Relaxed structures from a DFT study of these cases:
- tetrakis(dimethylamido)hafnium adsorbed on a full inhibitor layer of butylamine (bound by BuNH2 + OH* → C4H10N* + H2O; 4.2 per nm²) on amorphous HfO2 with 6.7 OH per nm²
- the reaction Hf(NMe2)4 → HfC8H24N4(H)* (in which the surface's O-H bond parts, with what it took from the surface in brackets; Hf(NMe2)4 = tetrakis(dimethylamido)hafnium) at a full inhibitor layer of butylamine (bound by BuNH2 + OH* → C4H10N* + H2O; 4.2 per nm²) on amorphous HfO2 with 6.7 OH per nm²
- the reaction [C4H9N]H* + Hf(NMe2)4 → [C4H9N]Hf(NMe2)3* + HNMe2 (Hf(NMe2)4 = tetrakis(dimethylamido)hafnium) at a full inhibitor layer of butylamine (bound by BuNH2 + OH* → C4H10N* + H2O; 4.2 per nm²) on amorphous HfO2 with 6.7 OH per nm²
- the reaction O-H* + Hf(NMe2)4 → O-Hf(NMe2)3* + HNMe2 (Hf(NMe2)4 = tetrakis(dimethylamido)hafnium) at a full inhibitor layer of butylamine (bound by BuNH2 + OH* → C4H10N* + H2O; 4.2 per nm²) on amorphous HfO2 with 6.7 OH per nm²
- tetrakis(dimethylamido)hafnium adsorbed on a full inhibitor layer of butylamine (bound by BuNH2 + OH* → C4H10N* + H2O; 4.2 per nm²), less one molecule per cell, on amorphous HfO2 with 6.7 OH per nm²
- the reaction O-H* + Hf(NMe2)4 → O-Hf(NMe2)3* + HNMe2 (Hf(NMe2)4 = tetrakis(dimethylamido)hafnium) at a full inhibitor layer of butylamine (bound by BuNH2 + OH* → C4H10N* + H2O; 4.2 per nm²), less one molecule per cell, on amorphous HfO2 with 6.7 OH per nm²
- the reaction Hf(NMe2)4 → HfC8H24N4(H)* (in which the surface's O-H bond parts, with what it took from the surface in brackets; Hf(NMe2)4 = tetrakis(dimethylamido)hafnium) at a full inhibitor layer of butylamine (bound by BuNH2 + OH* → C4H10N* + H2O; 4.2 per nm²), less one molecule per cell, on amorphous HfO2 with 6.7 OH per nm²
- the reaction [C4H10N]* + Hf(NMe2)4 → NMe2* + [C4H10N]Hf(NMe2)3 (Hf(NMe2)4 = tetrakis(dimethylamido)hafnium) at a full inhibitor layer of butylamine (bound by BuNH2 + OH* → C4H10N* + H2O; 4.2 per nm²), less one molecule per cell, on amorphous HfO2 with 6.7 OH per nm²

They can include metastable forms and reference structures, such as a clean host or a free molecule. Learned potentials proposed many of the starting structures, and made any amorphous part.

A slab (C24H74Hf29N8O59), relaxed in r2SCAN+rVV10 with the first 49 atoms held:
194
Lattice="11.0452 0 0 -0.3012 10.8186 0 0 0 32.5" pbc="T T F"
H 3.936 6.808 6
O 4.147 7.473 6.655
H 0.503 1.544 7.021
H 2.618 3.776 7.005
O 1.034 0.885 7.479
O 1.971 3.436 7.627
H 6.892 8.544 7.691
O 1.544 9.102 7.869
O 9.528 8.735 8.066
Hf 3.057 7.979 8.209
H 4.377 10.627 8.22
O 2.018 6.307 8.3
O 4.565 9.685 8.312
O 6.901 8.257 8.61
Hf -0.088 9.996 8.559
O 10.165 4.413 8.75
Hf 2.333 1.742 8.914
O 4.261 1.958 8.916
Hf 1.026 4.792 8.981
H 6.879 6.044 8.958
O 9.872 0.572 9.287
O 6.962 5.309 9.578
O 7.571 2.533 9.751
Hf 8.725 8.243 9.782
O 1.72 0.124 9.932
Hf 5.617 9.168 10.042
O 1.548 3.061 10.13
Hf 8.717 4.309 10.109
O 3.958 7.954 10.117
Hf 5.618 2.347 10.356
O 9.403 6.454 10.389
O 10.53 9.066 10.431
O 5.564 0.263 10.567
Hf 8.797 1.012 10.78
O 7.66 9.826 10.836
O 0.983 5.385 10.872
O 5.046 4.194 10.951
O 6.887 7.56 10.973
O 9.74 2.813 11.216
Hf 6.206 5.764 11.69
O 1.466 8.172 11.661
Hf 0.733 10.249 11.7
Hf -0.152 6.857 11.828
Hf 0.517 3.438 11.92
O 7.726 4.499 11.956
O 4.279 2.079 12.061
O 6.846 1.814 12.203
Hf 3.387 7.977 12.179
O 5.192 9.052 12.168
O 9.971 0.183 12.26
O 4.175 6.121 12.346
O 1.004 1.493 12.357
O 2.793 10.191 12.535
Hf 5.145 0.292 12.63
O 10.283 5.035 12.591
Hf 4.045 3.962 12.816
O 9.404 8.103 12.793
Hf 7.374 8.685 12.752
O 2.075 4.013 13.152
O 6.739 6.89 13.465
O 6.7 10.463 13.487
Hf 7.477 3.151 13.59
O 5.804 4.314 13.627
O 0.442 9.916 13.728
O 0.397 6.858 13.898
Hf 10.787 1.07 13.993
O -0.048 3.153 14.207
O 3.003 8.125 14.246
O 8.859 1.751 14.272
O 4.459 0.069 14.538
Hf 10.245 5.137 14.575
Hf 10.153 8.617 14.74
O 8.303 4.694 14.837
Hf 2.242 10.094 14.76
O 3.871 2.806 14.862
O 7.93 8.751 14.867
H 5.747 4.97 14.978
Hf 7.892 0.157 15.139
O 1.569 1.232 15.096
O 6.549 1.904 15.077
Hf 1.886 3.347 15.108
O 3.229 5.259 15.133
Hf 1.899 6.813 15.344
Hf 7.494 6.674 15.387
O 9.611 10.53 15.386
O 9.516 6.837 15.59
O 0.761 5.017 15.828
O 5.862 5.416 15.894
O 0.956 8.619 15.856
Hf 4.832 1.462 15.96
O 6.169 10.751 16.654
N 3.07 10.698 16.821
Hf 4.191 4.929 16.946
H 6.044 9.839 16.959
H 3.658 9.904 17.088
H 7.235 2.904 17.236
O 2.577 3.48 17.161
O 2.843 6.631 17.207
N 7.075 7.441 17.282
H 8.427 9.022 17.406
H 9.213 1.997 17.547
N 5.182 2.998 17.615
H 1.834 0.994 17.672
H 1.864 3.803 17.727
C 2.393 0.082 17.902
H 6.475 6.877 17.882
H 1.358 10.082 17.912
H 9.663 6.983 17.994
H 2.732 7.119 18.024
H 8.807 0.347 18.064
C 6.582 3.049 18.099
C 7.965 8.277 18.069
C 9.186 1.314 18.404
H 4.584 2.775 18.413
H 6.834 4.046 18.494
H 0.139 3.344 18.582
H 10.221 1.157 18.72
H 0.467 5.088 18.724
H 6.471 1.036 18.826
N 4.749 5.711 18.8
C 9.105 7.528 18.762
H 4.549 7.791 18.765
H 7.413 8.866 18.824
H 10.308 9.305 18.886
H 0.843 7.438 19.02
C 6.85 2.003 19.174
C 0.019 4.223 19.238
C 3.03 0.208 19.276
H 3.8 0.992 19.251
H 9.994 4.422 19.312
H 5.277 5.089 19.406
H 8.691 6.768 19.439
C 8.323 1.85 19.541
C 4.504 6.965 19.492
C 10.057 8.447 19.522
H 3.259 10.096 19.522
H 2.473 3.25 19.84
H 8.718 2.812 19.887
H 3.491 7.002 19.942
C 0.293 7.726 19.921
H 2.408 5.007 20.025
H 1.438 1.408 20.079
H 6.274 2.265 20.072
H 6.518 7.191 20.197
C 2.021 0.525 20.369
H 8.398 1.169 20.393
H 9.558 8.857 20.41
H 5.368 9.411 20.354
H 1.001 10.522 20.442
N 0.61 4.011 20.542
C 2.061 4.059 20.464
H 0.074 6.807 20.472
H 0.951 8.345 20.536
C 5.502 7.283 20.598
H 7.257 4.775 21.149
C 5.299 8.681 21.169
H 10.549 0.65 21.341
H 5.415 6.536 21.397
H 2.51 3.961 21.456
H 4.279 8.762 21.564
C 2.671 0.769 21.725
H 3.427 1.556 21.654
H 8.558 6.93 21.667
H 7.322 9.022 21.861
H 7.736 3.327 22.05
C 7.7 4.418 22.094
H 2.871 10.687 22.089
N 9.023 4.965 22.309
C 6.302 9.045 22.254
H 9.169 0.238 22.373
C 10.189 0.653 22.369
Hf 10.748 3.872 22.37
H 1.337 6.29 22.404
H 1.94 1.077 22.476
C 8.976 6.395 22.53
H 6.119 10.048 22.646
H 9.976 6.799 22.714
N 10.213 1.99 22.907
H 7.005 4.705 22.901
H 10.516 10.78 22.952
H 6.255 8.343 23.089
H 2.764 5.827 23.338
C 1.667 5.92 23.381
H 8.352 6.649 23.402
N 1.039 4.652 23.698
H 1.431 6.695 24.126
H 8.567 1.709 24.22
C 9.613 2.049 24.23
H 9.609 3.079 24.617
H 2.615 3.984 24.933
H 10.159 1.434 24.961
C 1.522 4.119 24.951
H 1.073 3.146 25.159
H 1.295 4.785 25.797

A slab (C16H50Hf28N4O59), relaxed in r2SCAN+rVV10 with the first 49 atoms held:
157
Lattice="11.0452 0 0 -0.3012 10.8186 0 0 0 30" pbc="T T F"
H 3.936 6.808 6
O 4.147 7.473 6.655
H 0.503 1.544 7.021
H 2.618 3.776 7.005
O 1.034 0.885 7.479
O 1.971 3.436 7.627
H 6.892 8.544 7.691
O 1.544 9.102 7.87
O 9.528 8.735 8.066
Hf 3.057 7.979 8.209
H 4.377 10.627 8.22
O 2.018 6.307 8.3
O 4.565 9.685 8.312
O 6.901 8.257 8.61
Hf -0.088 9.996 8.559
O 10.165 4.413 8.75
Hf 2.333 1.742 8.914
O 4.261 1.958 8.916
Hf 1.026 4.792 8.981
H 6.879 6.044 8.958
O 9.872 0.572 9.287
O 6.962 5.309 9.578
O 7.571 2.533 9.751
Hf 8.725 8.243 9.782
O 1.72 0.124 9.932
Hf 5.617 9.168 10.042
O 1.548 3.061 10.13
Hf 8.717 4.309 10.109
O 3.958 7.954 10.117
Hf 5.618 2.347 10.356
O 9.403 6.454 10.389
O 10.53 9.066 10.431
O 5.564 0.263 10.567
Hf 8.797 1.012 10.78
O 7.66 9.826 10.836
O 0.983 5.385 10.872
O 5.046 4.194 10.951
O 6.887 7.56 10.973
O 9.74 2.813 11.216
Hf 6.206 5.764 11.69
O 1.466 8.172 11.661
Hf 0.733 10.249 11.7
Hf -0.152 6.857 11.828
Hf 0.517 3.438 11.92
O 7.726 4.499 11.956
O 4.279 2.079 12.061
O 6.846 1.814 12.203
Hf 3.387 7.977 12.179
O 5.192 9.052 12.168
O 9.976 0.181 12.256
O 4.173 6.119 12.347
O 1.006 1.494 12.355
O 2.796 10.191 12.537
Hf 5.148 0.292 12.632
O 10.283 5.035 12.593
Hf 4.044 3.963 12.814
O 9.405 8.103 12.793
Hf 7.373 8.682 12.753
O 2.076 4.003 13.156
O 6.737 6.886 13.462
O 6.702 10.462 13.485
Hf 7.478 3.15 13.587
O 5.801 4.31 13.627
O 0.445 9.917 13.726
O 0.398 6.858 13.9
Hf 10.79 1.069 13.99
O -0.047 3.154 14.211
O 3.004 8.126 14.246
O 8.862 1.75 14.261
O 4.463 0.073 14.539
Hf 10.245 5.138 14.578
Hf 10.153 8.615 14.737
O 8.301 4.693 14.842
Hf 2.246 10.101 14.761
O 3.871 2.811 14.9
O 7.927 8.747 14.867
H 5.732 4.98 14.976
Hf 7.896 0.158 15.136
O 1.572 1.232 15.096
O 6.553 1.898 15.068
Hf 1.883 3.351 15.116
O 3.215 5.255 15.133
Hf 1.9 6.82 15.346
Hf 7.491 6.672 15.388
O 9.613 10.526 15.375
O 9.516 6.838 15.592
O 0.755 5.019 15.838
O 5.846 5.428 15.89
O 0.958 8.626 15.856
Hf 4.847 1.458 15.973
O 6.189 10.758 16.666
N 3.081 10.712 16.827
Hf 4.179 4.916 16.947
H 6.063 9.85 16.983
H 9.199 2.158 17.092
H 7.243 3.086 17.056
H 3.642 9.901 17.102
O 2.548 3.493 17.194
O 2.861 6.646 17.199
N 7.083 7.42 17.291
H 8.466 8.973 17.375
N 5.23 3.004 17.604
H 1.947 1.109 17.717
H 1.836 3.865 17.728
H 1.287 10.214 17.843
C 2.402 0.132 17.898
H 9.147 0.584 17.919
H 6.471 6.878 17.896
C 9.414 1.639 18.033
C 6.658 3.189 17.971
H 9.548 6.774 18.037
H 2.722 7.112 18.025
C 8 8.249 18.059
H 10.498 1.67 18.172
H 6.845 4.213 18.324
H 10.582 9.017 18.362
H 4.708 2.776 18.452
H 6.842 1.198 18.764
N 4.695 5.652 18.824
C 9.136 7.493 18.753
H 4.522 7.735 18.818
H 7.469 8.862 18.807
C 7.146 2.215 19.036
H 0.765 6.937 19.053
C 8.665 2.259 19.209
C 10.252 8.419 19.22
C 3 0.103 19.296
H 3.883 0.757 19.338
H 8.985 3.299 19.349
H 5.224 5.013 19.409
C 4.512 6.905 19.54
H 3.067 9.909 19.517
H 8.744 6.91 19.597
C 0.399 7.662 19.788
H 6.655 2.453 19.989
H 1.223 8.332 20.047
H 9.869 9.13 19.963
H 8.941 1.727 20.124
H 3.536 6.951 20.058
H 6.578 7.038 20.082
H 1.717 1.573 20.188
H 0.773 10.763 20.235
H 5.53 9.314 20.318
C 1.995 0.526 20.361
C 5.606 7.184 20.564
H 0.128 7.103 20.688
C 5.539 8.591 21.143
H 5.547 6.444 21.373
H 7.655 8.81 21.541
H 4.59 8.727 21.673
C 2.521 0.356 21.779
H 3.448 0.918 21.924
H 2.437 10.124 21.988
C 6.704 8.899 22.073
H 1.801 0.702 22.522
H 6.64 9.91 22.478
H 6.732 8.202 22.914

A slab (C16H50Hf28N4O59), relaxed in r2SCAN+rVV10 with the first 49 atoms held:
157
Lattice="11.0452 0 0 -0.3012 10.8186 0 0 0 30" pbc="T T F"
H 3.936 6.808 6
O 4.147 7.473 6.655
H 0.503 1.544 7.021
H 2.618 3.776 7.005
O 1.034 0.885 7.479
O 1.971 3.436 7.627
H 6.892 8.544 7.691
O 1.544 9.102 7.87
O 9.528 8.735 8.066
Hf 3.057 7.979 8.209
H 4.377 10.627 8.22
O 2.018 6.307 8.3
O 4.565 9.685 8.312
O 6.901 8.257 8.61
Hf -0.088 9.996 8.559
O 10.165 4.413 8.75
Hf 2.333 1.742 8.914
O 4.261 1.958 8.916
Hf 1.026 4.792 8.981
H 6.879 6.044 8.958
O 9.872 0.572 9.287
O 6.962 5.309 9.578
O 7.571 2.533 9.751
Hf 8.725 8.243 9.782
O 1.72 0.124 9.932
Hf 5.617 9.168 10.042
O 1.548 3.061 10.13
Hf 8.717 4.309 10.109
O 3.958 7.954 10.117
Hf 5.618 2.347 10.356
O 9.403 6.454 10.389
O 10.53 9.066 10.431
O 5.564 0.263 10.567
Hf 8.797 1.012 10.78
O 7.66 9.826 10.836
O 0.983 5.385 10.872
O 5.046 4.194 10.951
O 6.887 7.56 10.973
O 9.74 2.813 11.216
Hf 6.206 5.764 11.69
O 1.466 8.172 11.661
Hf 0.733 10.249 11.7
Hf -0.152 6.857 11.828
Hf 0.517 3.438 11.92
O 7.726 4.499 11.956
O 4.279 2.079 12.061
O 6.846 1.814 12.203
Hf 3.387 7.977 12.179
O 5.192 9.052 12.168
O 9.974 0.183 12.258
O 4.173 6.12 12.347
O 1.006 1.493 12.358
O 2.796 10.19 12.539
Hf 5.148 0.294 12.633
O 10.285 5.035 12.597
Hf 4.043 3.962 12.815
O 9.407 8.104 12.796
Hf 7.375 8.683 12.751
O 2.075 4.001 13.155
O 6.744 6.888 13.462
O 6.702 10.46 13.483
Hf 7.479 3.154 13.583
O 5.804 4.317 13.621
O 0.444 9.918 13.728
O 0.396 6.857 13.903
Hf 10.79 1.069 13.993
O -0.048 3.152 14.213
O 3.004 8.123 14.246
O 8.861 1.752 14.262
O 4.467 0.079 14.541
Hf 10.246 5.139 14.583
Hf 10.155 8.618 14.742
O 8.302 4.695 14.842
Hf 2.249 10.099 14.759
O 3.874 2.818 14.878
O 7.927 8.752 14.87
O 6.544 1.899 15.047
H 5.737 4.993 14.956
Hf 7.893 0.163 15.13
O 1.574 1.23 15.103
Hf 1.882 3.348 15.115
O 3.211 5.253 15.129
Hf 1.898 6.82 15.348
Hf 7.493 6.685 15.391
O 9.61 10.53 15.382
O 9.518 6.842 15.602
O 0.76 5.012 15.84
O 5.844 5.445 15.87
O 0.959 8.628 15.855
Hf 4.844 1.475 15.97
O 6.196 10.798 16.675
N 3.116 10.669 16.814
H 7.299 3.167 16.947
Hf 4.189 4.919 16.929
H 9.361 2.463 17.009
H 3.752 9.891 17.01
H 6.069 9.901 17.015
O 2.602 3.442 17.179
O 2.865 6.643 17.198
N 7.04 7.434 17.282
H 8.288 9.102 17.411
N 5.308 3.04 17.563
H 1.765 0.735 17.715
H 9.417 0.882 17.813
H 1.911 3.732 17.786
C 9.604 1.952 17.947
C 6.74 3.273 17.878
H 6.414 6.888 17.869
H 2.747 7.125 18.017
C 2.196 10.776 17.954
H 10.682 2.059 18.102
H 9.538 7.036 18.135
C 7.849 8.343 18.076
H 1.625 9.844 18.071
H 6.909 4.31 18.202
H 4.828 2.818 18.437
H 10.394 9.318 18.564
H 7.063 1.305 18.686
N 4.705 5.652 18.81
C 9.014 7.697 18.833
H 7.223 8.904 18.789
C 7.294 2.343 18.949
H 4.587 7.748 18.893
C 8.805 2.505 19.124
H 3.697 1.266 19.164
C 3.198 0.294 19.263
H 9.041 3.566 19.268
H 5.299 5.042 19.364
C 9.992 8.727 19.396
H 3.693 10.379 19.449
C 4.459 6.876 19.555
H 8.622 7.064 19.64
H -0.196 8.206 19.838
H 6.786 2.552 19.9
H 3.421 6.924 19.934
H 9.12 1.992 20.038
H 8.565 10.254 20.014
H 1.42 1.008 20.234
H 6.424 6.964 20.411
C 9.375 9.655 20.437
C 2.256 0.334 20.458
H 1.512 10.161 20.6
C 5.385 7.059 20.749
H 5.478 9.203 20.749
H 10.115 10.348 20.843
H 8.961 9.083 21.271
C 5.195 8.402 21.442
H 5.211 6.244 21.464
H 3.355 1.792 21.627
C 2.951 0.782 21.737
H 4.13 8.548 21.66
H 3.786 0.12 21.979
H 7.066 8.371 22.533
H 2.27 0.787 22.59
C 6.003 8.527 22.726
H 5.888 9.513 23.18
H 5.688 7.781 23.46

A slab (C16H50Hf28N4O59), relaxed in r2SCAN+rVV10 with the first 49 atoms held:
157
Lattice="11.0452 0 0 -0.3012 10.8186 0 0 0 30" pbc="T T F"
H 3.936 6.808 6
O 4.147 7.473 6.655
H 0.503 1.544 7.021
H 2.618 3.776 7.005
O 1.034 0.885 7.479
O 1.971 3.436 7.627
H 6.892 8.544 7.691
O 1.544 9.102 7.87
O 9.528 8.735 8.066
Hf 3.057 7.979 8.209
H 4.377 10.627 8.22
O 2.018 6.307 8.3
O 4.565 9.685 8.312
O 6.901 8.257 8.61
Hf -0.088 9.996 8.559
O 10.165 4.413 8.75
Hf 2.333 1.742 8.914
O 4.261 1.958 8.916
Hf 1.026 4.792 8.981
H 6.879 6.044 8.958
O 9.872 0.572 9.287
O 6.962 5.309 9.578
O 7.571 2.533 9.751
Hf 8.725 8.243 9.782
O 1.72 0.124 9.932
Hf 5.617 9.168 10.042
O 1.548 3.061 10.13
Hf 8.717 4.309 10.109
O 3.958 7.954 10.117
Hf 5.618 2.347 10.356
O 9.403 6.454 10.389
O 10.53 9.066 10.431
O 5.564 0.263 10.567
Hf 8.797 1.012 10.78
O 7.66 9.826 10.836
O 0.983 5.385 10.872
O 5.046 4.194 10.951
O 6.887 7.56 10.973
O 9.74 2.813 11.216
Hf 6.206 5.764 11.69
O 1.466 8.172 11.661
Hf 0.733 10.249 11.7
Hf -0.152 6.857 11.828
Hf 0.517 3.438 11.92
O 7.726 4.499 11.956
O 4.279 2.079 12.061
O 6.846 1.814 12.203
Hf 3.387 7.977 12.179
O 5.192 9.052 12.168
O 9.976 0.181 12.257
O 4.174 6.12 12.346
O 1.004 1.494 12.355
O 2.797 10.191 12.541
Hf 5.148 0.293 12.635
O 10.285 5.037 12.596
Hf 4.043 3.963 12.813
O 9.407 8.104 12.797
Hf 7.375 8.681 12.751
O 2.076 3.999 13.153
O 6.743 6.886 13.462
O 6.704 10.46 13.481
Hf 7.479 3.152 13.583
O 5.804 4.316 13.619
O 0.445 9.918 13.728
O 0.4 6.859 13.904
Hf 10.789 1.069 13.99
O -0.049 3.155 14.21
O 3.003 8.123 14.247
O 8.861 1.75 14.26
O 4.468 0.071 14.546
Hf 10.247 5.142 14.583
Hf 10.156 8.617 14.742
O 8.303 4.696 14.841
Hf 2.249 10.096 14.761
O 3.876 2.822 14.888
H 5.734 4.995 14.949
O 7.924 8.749 14.871
O 6.542 1.893 15.044
Hf 7.89 0.162 15.13
O 1.572 1.233 15.094
Hf 1.879 3.35 15.112
O 3.209 5.253 15.125
Hf 7.493 6.68 15.391
Hf 1.902 6.821 15.355
O 9.609 10.529 15.379
O 9.52 6.842 15.601
O 0.76 5.016 15.842
O 5.842 5.443 15.866
O 0.96 8.629 15.856
Hf 4.84 1.473 15.971
O 6.193 10.786 16.675
N 3.082 10.701 16.83
H 9.389 2.568 16.887
H 7.3 3.206 16.89
Hf 4.191 4.901 16.925
H 6.07 9.885 17.008
H 3.723 9.942 17.069
O 2.59 3.453 17.171
O 2.9 6.65 17.197
N 7.059 7.412 17.292
H 8.3 9.083 17.391
H 1.509 0.493 17.509
N 5.331 3.018 17.563
H 9.552 1.008 17.713
C 9.688 2.089 17.824
C 6.767 3.293 17.837
H 1.904 3.749 17.78
H 10.764 2.252 17.944
H 6.439 6.868 17.885
C 2.084 10.794 17.911
H 2.797 7.12 18.026
H 9.512 6.952 18.147
C 7.876 8.328 18.071
H 6.91 4.334 18.16
H 1.742 9.787 18.181
H 10.497 9.201 18.298
H 4.881 2.776 18.448
H 7.2 1.338 18.636
N 4.696 5.578 18.824
C 9.061 7.695 18.812
H 7.261 8.893 18.788
H 3.05 1.753 18.921
C 7.392 2.387 18.889
C 8.899 2.622 19.016
H 4.671 7.674 18.969
H 4.943 0.137 19.091
H 9.089 3.695 19.136
C 2.864 0.7 19.165
C 10.115 8.727 19.211
H 5.25 4.915 19.357
C 4.549 6.79 19.615
H 8.702 7.157 19.699
H -0.074 8.215 19.665
H 8.792 10.381 19.721
C 4.106 0.093 19.801
H 2.045 0.698 19.896
H 9.264 2.139 19.928
H 6.908 2.574 19.856
H 3.625 9.848 19.998
H 3.542 6.872 20.066
C 9.602 9.799 20.166
H 6.57 6.693 20.307
H 10.394 10.5 20.44
C 5.577 6.873 20.736
H 5.849 8.998 20.769
H 4.667 1.865 20.917
C 4.5 0.798 21.091
H 9.216 9.354 21.088
H 5.393 6.055 21.445
H 5.416 0.385 21.519
C 5.587 8.203 21.476
H 3.709 0.712 21.841
H 4.578 8.436 21.834
H 7.574 7.97 22.307
C 6.563 8.212 22.645
H 6.598 9.186 23.134
H 6.281 7.47 23.395

A slab (C24H74Hf29N8O59), relaxed in r2SCAN+rVV10 with the first 49 atoms held:
194
Lattice="11.0452 0 0 -0.3012 10.8186 0 0 0 32.5" pbc="T T F"
H 3.936 6.808 6
O 4.147 7.473 6.655
H 0.503 1.544 7.021
H 2.618 3.776 7.005
O 1.034 0.885 7.479
O 1.971 3.436 7.627
H 6.892 8.544 7.691
O 1.544 9.102 7.869
O 9.528 8.735 8.066
Hf 3.057 7.979 8.209
H 4.377 10.627 8.22
O 2.018 6.307 8.3
O 4.565 9.685 8.312
O 6.901 8.257 8.61
Hf -0.088 9.996 8.559
O 10.165 4.413 8.75
Hf 2.333 1.742 8.914
O 4.261 1.958 8.916
Hf 1.026 4.792 8.981
H 6.879 6.044 8.958
O 9.872 0.572 9.287
O 6.962 5.309 9.578
O 7.571 2.533 9.751
Hf 8.725 8.243 9.782
O 1.72 0.124 9.932
Hf 5.617 9.168 10.042
O 1.548 3.061 10.13
Hf 8.717 4.309 10.109
O 3.958 7.954 10.117
Hf 5.618 2.347 10.356
O 9.403 6.454 10.389
O 10.53 9.066 10.431
O 5.564 0.263 10.567
Hf 8.797 1.012 10.78
O 7.66 9.826 10.836
O 0.983 5.385 10.872
O 5.046 4.194 10.951
O 6.887 7.56 10.973
O 9.74 2.813 11.216
Hf 6.206 5.764 11.69
O 1.466 8.172 11.661
Hf 0.733 10.249 11.7
Hf -0.152 6.857 11.828
Hf 0.517 3.438 11.92
O 7.726 4.499 11.956
O 4.279 2.079 12.061
O 6.846 1.814 12.203
Hf 3.387 7.977 12.179
O 5.192 9.052 12.168
O 9.982 0.187 12.258
O 1.003 1.503 12.378
O 4.176 6.128 12.352
O 2.779 10.195 12.53
Hf 5.152 0.3 12.617
O 10.293 5.031 12.616
Hf 4.026 3.955 12.834
O 9.4 8.099 12.799
Hf 7.37 8.679 12.755
O 2.051 4.022 13.168
O 6.747 6.881 13.48
O 6.707 10.464 13.471
Hf 7.471 3.17 13.58
O 5.804 4.333 13.628
O 0.434 9.904 13.73
O 0.4 6.873 13.904
Hf 10.797 1.075 14.006
O 8.861 1.755 14.239
O 3.015 8.129 14.231
O -0.049 3.154 14.313
O 4.462 0.059 14.507
Hf 10.263 5.138 14.603
Hf 10.141 8.605 14.74
Hf 2.237 10.108 14.746
O 3.879 2.793 14.756
O 8.306 4.697 14.861
O 7.918 8.744 14.876
Hf 7.894 0.178 15.11
O 1.592 1.196 15.117
O 6.547 1.921 15.053
H 5.746 4.939 15.075
O 3.229 5.227 15.142
Hf 1.906 3.339 15.191
Hf 1.924 6.836 15.328
Hf 7.469 6.659 15.401
O 9.607 10.523 15.375
O 9.497 6.838 15.616
Hf 4.818 1.475 15.907
O 0.777 5.104 15.872
O 0.965 8.602 15.878
O 5.848 5.378 15.988
O 6.155 10.803 16.611
H 3.881 9.802 16.759
N 3.218 10.581 16.756
H 5.995 9.905 16.928
H 9.154 2.585 16.991
Hf 4.06 4.808 16.95
H 7.196 3.187 17.076
O 2.621 3.463 17.099
O 3.11 6.743 17.138
N 7.029 7.49 17.294
H 9.034 0.871 17.437
H 7.961 9.352 17.367
N 5.206 2.94 17.585
C 9.357 1.857 17.782
H 10.441 1.782 17.889
H 6.404 6.962 17.89
H 3.086 7.369 17.861
C 6.603 3.16 17.989
H 9.645 7.733 17.987
C 7.688 8.542 18.054
C 2.611 10.636 18.084
H 2.509 0.824 18.226
H 1.514 5.241 18.153
H 1.757 9.944 18.172
H 10.163 5.578 18.311
H 0.747 7.433 18.296
H 4.663 2.617 18.388
H 6.74 4.153 18.45
H 6.858 1.117 18.58
H 10.78 3.951 18.611
H 9.687 10.2 18.688
C 8.996 8.167 18.752
H 6.996 8.995 18.784
H 4.842 0.125 18.967
C 7.132 2.109 18.95
H 1.257 2.532 18.98
C 10.768 4.967 18.988
H 3.992 9.287 19.031
C 8.644 2.189 19.088
N 1.106 5.466 19.062
C 1.069 6.931 19.214
C 3.651 10.329 19.157
N 4.189 5.131 19.27
H 4.798 7.176 19.271
H 8.919 3.19 19.434
C 9.687 9.369 19.401
H 4.84 4.371 19.469
H 2.047 7.326 19.51
H 8.818 7.379 19.495
H 10.744 9.143 19.57
H 6.891 5.968 19.718
H 8.969 1.493 19.864
H 6.658 2.235 19.931
C 4.776 6.311 19.948
H 1.186 1.094 20.005
C 0.971 2.171 19.972
H 10.322 4.982 19.986
H 0.379 7.171 20.02
H 10.934 2.279 20.099
C 6.158 6.039 20.53
H 8.026 10.111 20.61
C 3.2 10.546 20.591
H 3.217 0.777 20.712
C 9.07 9.808 20.724
Hf 2.601 4.695 20.824
H 4.136 6.638 20.798
H 2.296 9.959 20.792
N 1.694 2.879 21.009
H 6.117 5.057 21.013
H 4.609 2.497 21.091
H 6.782 8.032 21.078
H 9.613 10.655 21.152
H 5.478 0 21.434
H 8.712 6.469 21.536
H 9.101 8.995 21.453
H 4.604 9.156 21.492
C 6.624 7.061 21.557
C 4.29 10.198 21.595
H 2.737 7.828 21.669
C 4.815 2.972 22.055
H 5.903 3.155 22.111
N 1.688 6.04 22.06
N 4.044 4.183 22.22
H 1.055 8.057 22.162
H 1.776 1.188 22.279
C 1.475 2.246 22.296
C 7.9 6.609 22.255
H 5.834 7.204 22.303
C 1.953 7.436 22.318
H 0.41 2.264 22.579
H 3.96 10.347 22.626
H 0.378 4.534 22.747
H 4.581 2.228 22.835
H 7.745 5.653 22.764
H 10.793 6.178 22.885
C 0.657 5.565 22.968
H 8.233 7.334 22.999
H 2.043 2.751 23.079
H 2.277 7.604 23.358
C 4.353 4.797 23.489
H 5.42 5.063 23.57
H 3.765 5.705 23.631
H 0.985 5.612 24.018
H 4.139 4.119 24.332
